Relaxed point defects in CsAlSb4 (Pnma)

Each is one defect in a periodic cell, named by the atoms that it adds and removes. Nearby atoms may have rearranged, and its site needn't be the most stable one. Unless it was free, the lattice is the bulk crystal's, which may come from another functional.

One interstitial Al atom (Al13Cs12Sb48, charge +2, atomic moments summing to 0.4 μB), relaxed in r2SCAN:
73
Lattice="10.97 0 0 0 12.8173 0 0 0 18.8221" pbc="T T T"
Sb 10.564 1.117 1.005
Sb 10.568 5.302 0.999
Cs 7.207 7.364 1.059
Sb 10.603 9.619 1.101
Cs 7.217 11.861 1.071
Cs 7.343 3.214 1.175
Sb 3.469 3.202 2.002
Sb 3.391 7.47 2.023
Sb 3.396 11.765 2.023
Al 1.858 1.107 2.477
Al 1.863 5.301 2.473
Al 1.902 9.619 2.6
Al 9.087 9.597 3.507
Sb 6.452 1.088 4.296
Sb 6.42 5.327 4.306
Sb 6.368 9.601 4.364
Sb 4.512 11.831 4.646
Sb 4.508 3.207 4.667
Sb 10.064 3.216 4.655
Sb 4.476 7.419 4.655
Sb 10.241 7.495 4.887
Sb 10.179 11.74 4.86
Sb 1.074 1.177 5.05
Sb 1.122 5.214 5.055
Sb 1.194 9.63 5.201
Al 7.337 1.093 6.841
Al 7.337 5.324 6.842
Al 7.326 9.61 6.898
Sb 8.939 3.21 7.28
Sb 8.884 7.476 7.379
Sb 8.87 11.754 7.376
Cs 1.907 7.425 8.25
Cs 1.91 3.199 8.262
Cs 1.894 11.801 8.253
Sb 5.143 1.077 8.426
Sb 5.152 5.332 8.437
Sb 5.102 9.608 8.438
Sb 5.814 7.476 10.239
Sb 5.809 11.747 10.228
Sb 5.812 3.196 10.255
Cs 9.043 5.332 10.748
Cs 9.046 1.076 10.752
Cs 9.053 9.613 10.797
Sb 2.047 1.064 11.527
Sb 2.046 5.339 11.523
Sb 2.045 9.611 11.504
Al 3.638 3.203 11.885
Al 3.64 7.477 11.883
Al 3.642 11.745 11.883
Sb 10.105 3.206 13.797
Sb 10.126 7.476 13.84
Sb 10.124 11.748 13.841
Sb 6.466 1.06 13.998
Sb 6.469 5.333 13.995
Sb 6.464 9.602 14.014
Sb 1.036 1.064 14.191
Sb 1.04 5.313 14.19
Sb 1.057 9.597 14.183
Sb 4.579 3.213 14.396
Sb 4.573 7.479 14.398
Sb 4.575 11.757 14.398
Al 9.095 3.21 16.282
Al 9.063 7.479 16.305
Al 9.062 11.762 16.306
Sb 7.491 1.088 16.658
Sb 7.493 5.329 16.654
Sb 7.49 9.618 16.676
Cs 3.513 1.068 17.448
Cs 3.503 5.35 17.448
Cs 3.508 9.624 17.439
Sb 0.261 3.204 17.956
Sb 0.169 7.494 18.065
Sb 0.168 11.747 18.066

One interstitial Al atom (Al13Cs12Sb48, charge -2, atomic moments summing to 0.4 μB), relaxed in r2SCAN:
73
Lattice="10.97 0 0 0 12.8173 0 0 0 18.8221" pbc="T T T"
Sb 10.727 1.068 0.95
Sb 10.735 5.324 0.92
Sb 10.725 9.601 0.959
Cs 7.549 11.73 1.142
Cs 7.481 3.255 1.233
Cs 7.505 7.416 1.216
Sb 3.551 11.749 1.86
Sb 3.49 3.184 2.08
Sb 3.477 7.466 2.065
Al 1.985 0.993 2.548
Al 2.003 9.673 2.523
Al 1.934 5.321 2.572
Al 5.094 11.744 4.05
Sb 6.703 1.095 4.13
Sb 6.671 9.528 4.134
Sb 6.488 5.376 4.305
Sb 9.925 3.236 4.606
Sb 4.718 3.137 4.66
Sb 10.099 7.517 4.667
Sb 4.625 7.586 4.672
Sb 10.071 11.748 4.739
Sb 0.982 1.071 5.083
Sb 0.923 5.303 5.06
Sb 1.142 9.693 5.108
Sb 3.561 11.753 6.149
Al 7.263 1.042 6.724
Al 7.242 9.6 6.735
Al 7.374 5.352 6.839
Sb 8.874 3.159 7.272
Sb 8.915 7.524 7.29
Sb 8.769 11.728 7.304
Sb 4.934 0.947 8.14
Cs 1.923 3.218 8.103
Cs 1.887 7.432 8.092
Sb 4.911 9.665 8.174
Sb 5.16 5.367 8.421
Cs 1.242 11.747 8.657
Sb 5.662 11.724 10.021
Sb 5.747 3.162 10.134
Sb 5.814 7.469 10.22
Cs 8.975 5.312 10.618
Cs 8.917 1.066 10.684
Cs 8.942 9.599 10.691
Sb 2.061 5.341 11.48
Sb 2.068 1.097 11.566
Sb 2.08 9.554 11.563
Al 3.649 11.739 11.839
Al 3.693 3.234 11.852
Al 3.718 7.431 11.876
Sb 10.077 3.204 13.772
Sb 10.08 7.46 13.777
Sb 10.084 11.744 13.778
Sb 6.523 1.059 14.027
Sb 6.553 5.327 14.031
Sb 6.52 9.566 14.028
Sb 1.023 5.315 14.137
Sb 0.999 1.054 14.202
Sb 1 9.584 14.194
Sb 4.633 3.223 14.379
Sb 4.625 7.445 14.417
Sb 4.629 11.74 14.351
Al 9.164 3.205 16.307
Al 9.162 7.463 16.311
Al 9.147 11.743 16.303
Sb 7.562 1.071 16.687
Sb 7.569 5.33 16.709
Sb 7.559 9.598 16.685
Cs 3.593 1.069 17.475
Cs 3.583 9.607 17.478
Cs 3.603 5.325 17.551
Sb 0.379 3.185 17.915
Sb 0.375 7.476 17.928
Sb 0.346 11.738 17.932

One interstitial Sb atom (Al12Cs12Sb49, charge +1), relaxed in r2SCAN:
73
Lattice="10.97 0 0 0 12.8173 0 0 0 18.8221" pbc="T T T"
Sb 10.687 1.052 0.925
Sb 10.691 5.336 0.902
Sb 10.668 9.577 0.861
Cs 7.416 7.406 1.111
Cs 7.476 11.758 1.147
Cs 7.439 3.197 1.151
Sb 3.396 11.698 1.963
Sb 3.474 3.177 2.102
Sb 3.48 7.441 2.164
Al 1.886 5.301 2.539
Al 1.865 9.548 2.49
Al 1.892 1.046 2.562
Sb 6.756 9.452 4.184
Sb 6.586 1.201 4.31
Sb 6.676 5.286 4.252
Sb 4.917 11.676 4.34
Sb 9.972 3.08 4.706
Sb 4.644 3.258 4.7
Sb 9.822 7.287 4.661
Sb 4.741 7.461 4.736
Sb 9.86 11.841 4.69
Sb 0.66 9.575 4.921
Sb 0.861 5.262 5.031
Sb 0.977 0.961 5.103
Sb 3.237 10.364 6.204
Al 7.393 9.585 6.79
Al 7.243 1.079 6.918
Al 7.345 5.279 6.857
Sb 8.797 11.767 7.349
Sb 8.906 3.146 7.377
Sb 8.894 7.434 7.352
Cs 1.845 3.224 8.143
Cs 1.814 7.428 8.126
Sb 5.075 5.306 8.342
Sb 4.977 1.051 8.403
Sb 5.191 9.664 8.391
Cs 1.295 12.046 8.63
Sb 5.734 3.193 10.195
Sb 5.683 7.445 10.16
Sb 5.713 11.793 10.238
Cs 8.983 5.331 10.721
Cs 8.967 9.602 10.741
Cs 8.959 1.088 10.767
Sb 2.003 5.34 11.496
Sb 2.023 9.609 11.519
Sb 2.037 1.14 11.622
Al 3.637 3.258 11.914
Al 3.587 7.466 11.886
Al 3.578 11.77 11.928
Sb 10.078 3.21 13.798
Sb 10.072 7.474 13.775
Sb 10.097 11.755 13.786
Sb 6.477 1.058 14.027
Sb 6.524 5.319 14.015
Sb 6.5 9.609 14.02
Sb 1.002 5.333 14.167
Sb 0.999 9.588 14.179
Sb 0.993 1.07 14.257
Sb 4.607 3.231 14.415
Sb 4.618 7.465 14.372
Sb 4.591 11.745 14.415
Al 9.144 3.207 16.308
Al 9.14 7.475 16.289
Al 9.14 11.748 16.293
Sb 7.551 1.067 16.675
Sb 7.552 5.341 16.674
Sb 7.548 9.611 16.678
Cs 3.605 1.087 17.506
Cs 3.606 5.341 17.545
Cs 3.592 9.561 17.479
Sb 0.361 3.186 17.919
Sb 0.372 7.446 17.875
Sb 0.363 11.743 17.902

One interstitial Sb atom (Al12Cs12Sb49, charge +3), relaxed in r2SCAN:
73
Lattice="10.97 0 0 0 12.8173 0 0 0 18.8221" pbc="T T T"
Cs 6.517 11.693 0.446
Sb 10.554 5.358 1.088
Cs 7.237 7.462 1.139
Sb 10.443 9.697 1.139
Sb 10.486 0.936 1.176
Cs 7.263 3.2 1.186
Sb 3.352 3.18 2.034
Sb 3.367 7.503 2.027
Sb 3.291 11.737 2.068
Al 1.817 1.049 2.618
Al 1.856 5.343 2.572
Al 1.78 9.604 2.56
Sb 8.663 11.869 3.053
Sb 6.379 5.36 4.306
Sb 6.524 9.665 4.271
Sb 6.521 0.939 4.383
Sb 4.577 3.161 4.612
Sb 4.52 7.513 4.634
Sb 10.1 3.226 4.711
Sb 10.093 7.46 4.704
Sb 4.535 11.709 4.662
Sb 1.043 5.33 5.129
Sb 1.158 1.23 5.204
Sb 1.129 9.468 5.157
Sb 10.412 11.783 5.243
Al 7.326 5.34 6.842
Al 7.376 1.092 6.95
Al 7.351 9.585 6.861
Sb 8.937 3.232 7.309
Sb 8.922 7.462 7.294
Sb 8.834 11.73 7.557
Cs 1.913 3.255 8.305
Cs 1.924 7.446 8.277
Cs 2.03 11.741 8.294
Sb 5.162 9.599 8.444
Sb 5.15 1.087 8.471
Sb 5.16 5.342 8.454
Sb 5.843 3.218 10.271
Sb 5.845 7.471 10.258
Sb 5.839 11.743 10.258
Cs 9.08 5.343 10.743
Cs 9.095 1.127 10.794
Cs 9.098 9.557 10.795
Sb 2.067 1.073 11.513
Sb 2.068 5.342 11.533
Sb 2.066 9.615 11.526
Al 3.658 3.21 11.887
Al 3.66 7.481 11.875
Al 3.654 11.756 11.888
Sb 10.132 11.755 13.81
Sb 6.455 1.079 13.924
Sb 10.169 3.236 13.856
Sb 10.167 7.445 13.85
Sb 6.445 9.593 13.896
Sb 6.444 5.334 14.005
Sb 1.065 1.051 14.182
Sb 1.119 5.331 14.21
Sb 1.053 9.607 14.191
Sb 4.565 3.207 14.408
Sb 4.564 7.49 14.395
Sb 4.604 11.758 14.402
Al 9.039 11.763 16.242
Al 9.059 3.282 16.291
Al 9.063 7.427 16.286
Sb 7.506 9.566 16.524
Sb 7.506 1.126 16.562
Sb 7.426 5.348 16.683
Cs 3.365 1.099 17.421
Cs 3.382 9.595 17.409
Cs 3.423 5.351 17.465
Sb 0.086 7.531 18.111
Sb 0.107 11.743 18.074
Sb 0.034 3.151 18.172

One interstitial Sb atom (Al12Cs12Sb49, charge -1), loosely relaxed in r2SCAN:
73
Lattice="10.97 0 0 0 12.8173 0 0 0 18.8221" pbc="T T T"
Sb 10.458 9.603 0.794
Sb 10.52 1.13 0.862
Sb 10.659 5.37 0.889
Cs 7.31 7.445 1.234
Cs 7.36 3.313 1.266
Cs 7.243 11.808 1.362
Sb 3.236 11.703 1.852
Sb 3.453 3.173 2.129
Sb 3.423 7.517 2.087
Al 1.769 1.066 2.435
Al 1.669 9.541 2.402
Al 1.885 5.337 2.522
Sb 6.718 1.315 4.417
Sb 6.414 5.426 4.43
Sb 6.79 9.533 4.402
Sb 3.141 11.281 4.617
Sb 9.828 3.195 4.67
Sb 9.735 7.279 4.683
Sb 4.502 7.797 4.737
Sb 9.858 11.778 4.669
Sb 4.564 3.236 4.787
Sb 0.635 9.46 4.929
Sb 0.938 0.955 4.978
Sb 0.827 5.291 4.981
Sb 5.61 11.84 5.696
Al 7.516 1.165 7.01
Al 7.352 5.335 6.967
Al 7.521 9.543 6.997
Sb 9.066 3.295 7.42
Sb 9.034 7.383 7.446
Sb 9.05 11.764 7.396
Cs 1.975 3.171 8.012
Cs 1.982 7.467 7.988
Cs 1.943 11.716 8.104
Sb 5.227 1.101 8.494
Sb 5.228 9.602 8.462
Sb 5.15 5.32 8.554
Sb 5.807 7.458 10.346
Sb 5.817 11.745 10.288
Sb 5.805 3.217 10.391
Cs 9.037 1.084 10.689
Cs 9.03 5.332 10.727
Cs 9.045 9.609 10.689
Sb 2.011 1.062 11.45
Sb 2.007 5.341 11.448
Sb 2.013 9.611 11.452
Al 3.575 3.204 11.903
Al 3.591 7.474 11.889
Al 3.605 11.747 11.866
Sb 10.018 7.48 13.733
Sb 10.001 11.761 13.746
Sb 10.039 3.204 13.75
Sb 6.37 1.08 14.046
Sb 6.346 5.326 14.026
Sb 6.387 9.593 14.041
Sb 0.962 1.04 14.109
Sb 0.965 5.334 14.112
Sb 0.941 9.611 14.105
Sb 4.469 7.485 14.436
Sb 4.49 11.753 14.409
Sb 4.447 3.214 14.45
Al 9.028 7.481 16.236
Al 9.045 3.223 16.253
Al 9.036 11.771 16.264
Sb 7.46 1.088 16.692
Sb 7.454 5.346 16.658
Sb 7.464 9.627 16.691
Cs 3.481 1.09 17.508
Cs 3.455 9.601 17.468
Cs 3.493 5.348 17.573
Sb 0.233 7.482 17.832
Sb 0.249 3.233 17.861
Sb 0.221 11.784 17.897

One interstitial Sb atom (Al12Cs12Sb49, charge -3), relaxed in r2SCAN:
73
Lattice="10.97 0 0 0 12.8173 0 0 0 18.8221" pbc="T T T"
Sb 10.745 5.297 0.677
Sb 0.394 11.768 1.032
Cs 7.263 3.296 1.2
Cs 7.301 7.372 1.204
Sb 10.594 8.866 1.339
Cs 7.681 11.772 1.261
Sb 10.537 1.883 1.504
Sb 3.509 3.242 2.206
Sb 3.522 7.423 2.191
Sb 3.341 11.749 2.319
Al 1.817 5.331 2.478
Al 1.89 9.488 2.646
Al 1.877 1.178 2.685
Sb 6.638 1.077 4.39
Sb 6.671 5.326 4.447
Sb 6.677 9.595 4.38
Sb 9.914 3.213 4.749
Sb 9.906 7.484 4.737
Sb 9.988 11.763 4.717
Sb 4.726 3.23 4.795
Sb 4.757 7.476 4.782
Sb 0.862 5.339 4.987
Sb 4.847 11.742 5.006
Sb 0.865 9.575 5.128
Sb 0.873 1.094 5.168
Al 7.456 1.105 6.956
Al 7.452 5.332 7.035
Al 7.46 9.581 6.954
Sb 8.998 11.751 7.403
Sb 9.03 3.223 7.516
Sb 9.026 7.453 7.49
Cs 1.965 3.242 8.095
Cs 1.974 7.446 8.092
Cs 1.957 11.733 8.116
Sb 5.168 1.067 8.403
Sb 5.171 9.614 8.397
Sb 5.171 5.338 8.495
Sb 5.753 11.745 10.244
Sb 5.776 3.195 10.312
Sb 5.777 7.48 10.309
Cs 8.984 1.074 10.693
Cs 8.992 9.607 10.684
Cs 8.98 5.33 10.769
Sb 1.99 1.081 11.397
Sb 1.991 9.596 11.419
Sb 1.987 5.352 11.457
Al 3.556 11.75 11.844
Al 3.567 3.206 11.871
Al 3.582 7.485 11.891
Sb 10.019 11.749 13.606
Sb 9.978 7.483 13.743
Sb 10.024 3.176 13.771
Sb 6.332 1.068 14.041
Sb 0.982 1.018 14.104
Sb 0.923 5.334 14.11
Sb 6.378 5.314 14.054
Sb 0.937 9.609 14.107
Sb 6.388 9.602 14.052
Sb 4.428 3.214 14.429
Sb 4.479 7.484 14.442
Sb 4.445 11.743 14.401
Al 9.083 11.757 16.143
Al 9.113 3.145 16.304
Al 9.094 7.501 16.284
Sb 7.477 1.039 16.655
Sb 7.54 5.318 16.679
Sb 7.503 9.638 16.69
Sb 0.537 11.974 17.095
Cs 3.409 5.312 17.547
Cs 3.478 9.677 17.629
Cs 3.643 1.044 17.67
Sb 0.347 7.548 17.785
Sb 0.34 2.979 17.856

One interstitial Sb atom (Al12Cs12Sb49, charge +2, atomic moments summing to 0.4 μB), relaxed in r2SCAN:
73
Lattice="10.97 0 0 0 12.8173 0 0 0 18.8221" pbc="T T T"
Cs 6.546 11.69 0.51
Sb 10.541 5.356 1.061
Sb 10.419 9.608 1.06
Sb 10.491 0.898 1.191
Cs 7.261 3.194 1.19
Cs 7.254 7.448 1.16
Sb 3.368 7.51 2.03
Sb 3.345 3.193 2.059
Sb 3.278 11.726 2.069
Al 1.739 9.598 2.534
Al 1.825 1.051 2.625
Al 1.831 5.35 2.556
Sb 8.73 11.853 3.095
Sb 6.418 1.044 4.306
Sb 6.391 5.337 4.307
Sb 6.565 9.729 4.287
Sb 4.591 7.539 4.609
Sb 4.453 3.247 4.699
Sb 10.106 3.223 4.701
Sb 10.035 7.495 4.691
Sb 4.522 11.738 4.667
Sb 1.004 5.372 5.109
Sb 1.137 9.443 5.149
Sb 1.194 1.251 5.217
Sb 10.463 11.786 5.262
Al 7.334 5.347 6.84
Al 7.344 1.101 6.862
Al 7.38 9.595 6.879
Sb 8.925 3.221 7.293
Sb 8.936 7.463 7.312
Sb 8.833 11.768 7.545
Cs 1.906 3.285 8.281
Cs 1.934 7.441 8.267
Cs 2.025 11.736 8.286
Sb 5.158 1.092 8.457
Sb 5.167 5.347 8.46
Sb 5.181 9.605 8.451
Sb 5.837 3.214 10.276
Sb 5.847 7.474 10.274
Sb 5.839 11.756 10.264
Cs 9.077 5.33 10.727
Cs 9.083 1.133 10.793
Cs 9.084 9.573 10.782
Sb 2.059 1.073 11.516
Sb 2.06 5.344 11.534
Sb 2.063 9.612 11.526
Al 3.652 3.21 11.887
Al 3.658 7.477 11.883
Al 3.652 11.754 11.893
Sb 10.125 7.445 13.81
Sb 10.108 11.754 13.818
Sb 6.455 1.071 13.942
Sb 10.146 3.228 13.855
Sb 6.457 9.587 13.926
Sb 6.464 5.32 14.012
Sb 1.045 1.047 14.184
Sb 1.082 5.339 14.205
Sb 1.023 9.595 14.181
Sb 4.57 3.208 14.406
Sb 4.58 7.473 14.399
Sb 4.598 11.75 14.406
Al 9.065 3.261 16.309
Al 9.089 7.421 16.278
Al 9.05 11.752 16.274
Sb 7.5 1.115 16.58
Sb 7.514 9.554 16.556
Sb 7.444 5.346 16.689
Cs 3.387 1.094 17.439
Cs 3.406 9.588 17.415
Cs 3.439 5.318 17.484
Sb 0.182 7.455 18.025
Sb 0.14 11.721 18.073
Sb 0.045 3.118 18.187

One interstitial Sb atom (Al12Cs12Sb49, charge -2, atomic moments summing to 0.4 μB), loosely relaxed in r2SCAN:
73
Lattice="10.97 0 0 0 12.8173 0 0 0 18.8221" pbc="T T T"
Sb 10.728 5.305 0.734
Sb 0.458 11.779 0.923
Cs 7.281 3.301 1.2
Cs 7.319 7.37 1.202
Sb 10.579 8.964 1.325
Cs 7.621 11.757 1.26
Sb 10.536 1.769 1.468
Sb 3.522 3.244 2.207
Sb 3.533 7.422 2.182
Sb 3.377 11.749 2.305
Al 1.84 5.335 2.492
Al 1.906 1.174 2.701
Al 1.909 9.487 2.659
Sb 6.605 1.088 4.396
Sb 6.623 5.33 4.441
Sb 6.624 9.589 4.382
Sb 10.007 11.762 4.743
Sb 4.69 3.229 4.811
Sb 9.955 3.216 4.785
Sb 4.708 7.474 4.794
Sb 9.945 7.484 4.767
Sb 4.791 11.752 4.946
Sb 0.912 5.341 5.017
Sb 0.902 9.579 5.144
Sb 0.906 1.088 5.183
Al 7.432 1.107 6.96
Al 7.431 5.341 7.018
Al 7.433 9.58 6.952
Sb 8.964 11.751 7.403
Sb 9.006 3.23 7.501
Sb 9.006 7.46 7.483
Cs 1.972 3.253 8.115
Cs 1.969 7.435 8.114
Cs 1.979 11.728 8.135
Sb 5.16 1.074 8.439
Sb 5.166 9.605 8.44
Sb 5.168 5.344 8.501
Sb 5.779 3.197 10.317
Sb 5.785 7.48 10.321
Sb 5.771 11.747 10.271
Cs 8.989 1.092 10.698
Cs 8.993 9.59 10.686
Cs 8.984 5.337 10.776
Sb 2.001 1.076 11.363
Sb 1.999 9.591 11.411
Sb 1.991 5.345 11.471
Al 3.557 11.747 11.847
Al 3.565 3.197 11.873
Al 3.58 7.48 11.896
Sb 10.011 11.755 13.59
Sb 10.01 3.186 13.772
Sb 9.99 7.482 13.755
Sb 6.348 1.059 14.033
Sb 6.378 5.314 14.046
Sb 6.385 9.602 14.047
Sb 0.971 1.038 14.052
Sb 0.924 5.329 14.123
Sb 0.936 9.616 14.089
Sb 4.444 3.203 14.427
Sb 4.485 7.481 14.446
Sb 4.451 11.745 14.404
Al 9.07 11.758 16.125
Al 9.103 3.144 16.306
Al 9.089 7.492 16.288
Sb 7.469 1.04 16.655
Sb 7.521 5.317 16.674
Sb 7.503 9.633 16.682
Sb 0.548 11.969 16.994
Cs 3.447 5.309 17.542
Cs 3.484 9.67 17.611
Cs 3.638 1.045 17.664
Sb 0.338 7.529 17.817
Sb 0.334 2.998 17.866

Cs in place of one Al atom (Al11Cs13Sb48, charge +2, atomic moments summing to 0.8 μB), relaxed in r2SCAN:
72
Lattice="10.97 0 0 0 12.8173 0 0 0 18.8221" pbc="T T T"
Sb 10.588 1.068 0.733
Sb 10.59 9.569 0.839
Sb 10.617 5.391 0.853
Cs 7.462 3.241 1.189
Cs 7.365 7.451 1.158
Cs 7.462 11.708 1.187
Sb 3.863 4.089 2.056
Sb 3.654 7.54 2.078
Sb 3.89 10.79 2.063
Al 1.706 5.465 2.576
Al 1.653 9.52 2.585
Cs 2.25 1.015 3.207
Sb 6.369 1.055 4.242
Sb 6.661 5.411 4.439
Sb 6.746 9.475 4.425
Sb 9.839 3.356 4.612
Sb 4.651 3.412 4.739
Sb 4.739 11.502 4.732
Sb 9.782 11.755 4.716
Sb 4.715 7.49 4.764
Sb 9.911 7.52 4.82
Sb 0.867 5.37 5.103
Sb 0.817 9.672 5.111
Sb 0.052 1.159 5.987
Al 7.185 1.044 6.837
Al 7.354 5.465 7.028
Al 7.343 9.485 7.041
Sb 8.795 3.178 7.291
Sb 8.754 11.732 7.386
Sb 9.041 7.472 7.533
Cs 1.944 7.479 8.158
Cs 1.902 11.654 8.25
Cs 1.938 3.348 8.271
Sb 5.025 1.075 8.438
Sb 5.148 5.363 8.536
Sb 5.114 9.567 8.515
Sb 5.799 11.771 10.234
Sb 5.804 3.159 10.266
Sb 5.827 7.476 10.352
Cs 9.093 1.066 10.684
Cs 9.064 5.282 10.751
Cs 9.058 9.647 10.761
Sb 2.069 1.061 11.502
Sb 2.073 5.337 11.513
Sb 2.075 9.606 11.512
Al 3.649 3.195 11.916
Al 3.642 7.472 11.934
Al 3.656 11.748 11.904
Sb 10.091 7.466 13.747
Sb 10.122 3.176 13.764
Sb 10.117 11.759 13.762
Sb 6.508 1.057 14.019
Sb 6.499 5.312 14.017
Sb 6.498 9.612 14.02
Sb 1.053 1.041 14.169
Sb 1.016 5.319 14.157
Sb 1.012 9.586 14.153
Sb 4.606 3.192 14.421
Sb 4.624 7.477 14.424
Sb 4.607 11.765 14.413
Al 9.104 3.201 16.234
Al 9.121 7.475 16.241
Al 9.101 11.745 16.233
Sb 7.544 1.064 16.682
Sb 7.548 5.34 16.673
Sb 7.544 9.605 16.678
Cs 3.58 5.378 17.384
Cs 3.573 9.581 17.358
Cs 3.632 1.071 17.584
Sb 0.346 7.478 17.837
Sb 0.323 3.226 17.885
Sb 0.325 11.73 17.877

Cs in place of one Al atom (Al11Cs13Sb48, charge +4), relaxed in r2SCAN:
72
Lattice="10.97 0 0 0 12.8173 0 0 0 18.8221" pbc="T T T"
Sb 10.783 1.062 0.809
Sb 10.635 5.378 0.861
Sb 10.601 9.566 0.851
Cs 7.451 3.195 1.117
Cs 7.336 7.461 1.122
Cs 7.492 11.745 1.157
Sb 3.864 4.052 2.096
Sb 3.634 7.569 2.127
Sb 3.924 10.775 2.069
Al 1.726 5.454 2.604
Al 1.653 9.592 2.621
Cs 2.27 0.971 3.414
Sb 6.366 1.023 4.223
Sb 9.777 3.488 4.445
Sb 6.712 5.396 4.398
Sb 6.831 9.484 4.413
Sb 4.782 11.451 4.741
Sb 4.69 3.422 4.773
Sb 4.784 7.503 4.778
Sb 9.91 7.633 4.803
Sb 9.648 11.868 4.811
Sb 0.804 5.428 5.106
Sb 0.775 9.82 5.133
Sb 10.897 1.383 5.99
Al 7.065 0.923 6.828
Al 7.442 5.552 6.96
Al 7.338 9.468 7.053
Sb 8.791 2.988 7.16
Sb 9.123 7.497 7.534
Sb 8.702 11.714 7.493
Cs 2.003 7.469 8.157
Cs 1.995 3.399 8.344
Cs 1.824 11.684 8.318
Sb 4.958 1.043 8.47
Sb 5.273 5.302 8.517
Sb 5.102 9.547 8.51
Sb 5.799 11.746 10.233
Sb 5.832 3.11 10.27
Sb 5.857 7.452 10.327
Cs 9.115 1.027 10.733
Cs 9.095 5.264 10.723
Cs 9.074 9.613 10.786
Sb 2.097 1.064 11.535
Sb 2.093 5.338 11.546
Sb 2.093 9.593 11.514
Al 3.672 3.207 11.923
Al 3.672 7.467 11.917
Al 3.666 11.738 11.91
Sb 10.142 3.171 13.738
Sb 10.111 7.442 13.739
Sb 10.16 11.734 13.747
Sb 6.49 1.039 13.961
Sb 6.511 5.308 13.977
Sb 6.491 9.61 13.993
Sb 1.059 1.04 14.19
Sb 1.026 5.305 14.182
Sb 1.036 9.556 14.157
Sb 4.629 3.193 14.425
Sb 4.643 7.464 14.415
Sb 4.603 11.754 14.42
Al 9.032 3.196 16.149
Al 9.092 7.477 16.205
Al 9.048 11.742 16.157
Sb 7.518 1.054 16.622
Sb 7.529 5.342 16.644
Sb 7.527 9.603 16.655
Cs 3.55 5.356 17.411
Cs 3.542 9.57 17.357
Cs 3.595 1.065 17.584
Sb 0.295 7.475 17.839
Sb 0.194 3.2 17.888
Sb 0.218 11.74 17.885

Cs in place of one Al atom (Al11Cs13Sb48, charge -2), loosely relaxed in r2SCAN:
72
Lattice="10.97 0 0 0 12.8173 0 0 0 18.8221" pbc="T T T"
Sb 10.254 1.065 0.413
Sb 10.776 9.657 0.849
Sb 10.777 5.294 0.872
Cs 7.46 7.458 1.257
Cs 7.563 11.639 1.341
Cs 7.549 3.295 1.358
Sb 3.869 3.403 1.919
Sb 3.899 11.509 1.902
Sb 3.415 7.478 2.048
Al 2.029 5.244 2.464
Al 2.017 9.706 2.454
Cs 1.521 1.009 3.295
Sb 6.666 1.061 4.36
Sb 6.523 9.469 4.437
Sb 6.458 5.44 4.454
Sb 4.68 3.188 4.619
Sb 4.735 11.73 4.59
Sb 4.446 7.497 4.697
Sb 10.162 7.486 4.657
Sb 9.815 3.467 4.867
Sb 9.773 11.555 4.853
Sb 1.052 5.307 5.01
Sb 1.011 9.688 4.988
Sb 10.565 1.089 6.267
Al 7.568 1.075 6.909
Al 7.249 5.577 6.994
Al 7.269 9.38 6.995
Sb 9.102 7.465 7.348
Sb 8.726 3.442 7.53
Sb 8.742 11.525 7.524
Cs 2.008 3.26 8.104
Cs 1.915 7.486 8.063
Cs 2.004 11.705 8.097
Sb 5.207 1.076 8.415
Sb 5.107 5.457 8.628
Sb 5.11 9.512 8.604
Sb 5.819 3.187 10.285
Sb 5.823 11.769 10.272
Sb 5.808 7.493 10.505
Cs 9.096 1.075 10.586
Cs 9.029 5.411 10.749
Cs 9.043 9.555 10.74
Sb 2.079 1.065 11.459
Sb 2.054 5.329 11.468
Sb 2.051 9.632 11.469
Al 3.657 3.199 11.921
Al 3.665 11.756 11.917
Al 3.566 7.482 11.983
Sb 10.028 3.209 13.675
Sb 10.006 11.762 13.673
Sb 10.094 7.474 13.778
Sb 6.522 1.053 14.034
Sb 0.945 1.055 14.089
Sb 0.993 5.285 14.116
Sb 6.408 5.356 14.064
Sb 0.973 9.648 14.113
Sb 6.421 9.565 14.067
Sb 4.584 3.169 14.446
Sb 4.596 11.78 14.441
Sb 4.486 7.482 14.506
Al 9.15 3.233 16.218
Al 9.139 11.726 16.217
Al 9.162 7.476 16.296
Sb 7.562 5.348 16.68
Sb 7.563 9.602 16.685
Sb 7.668 1.072 16.787
Cs 3.63 5.333 17.543
Cs 3.613 9.611 17.532
Cs 3.644 1.058 17.662
Sb 0.387 11.717 17.748
Sb 0.392 3.234 17.765
Sb 0.389 7.464 17.888
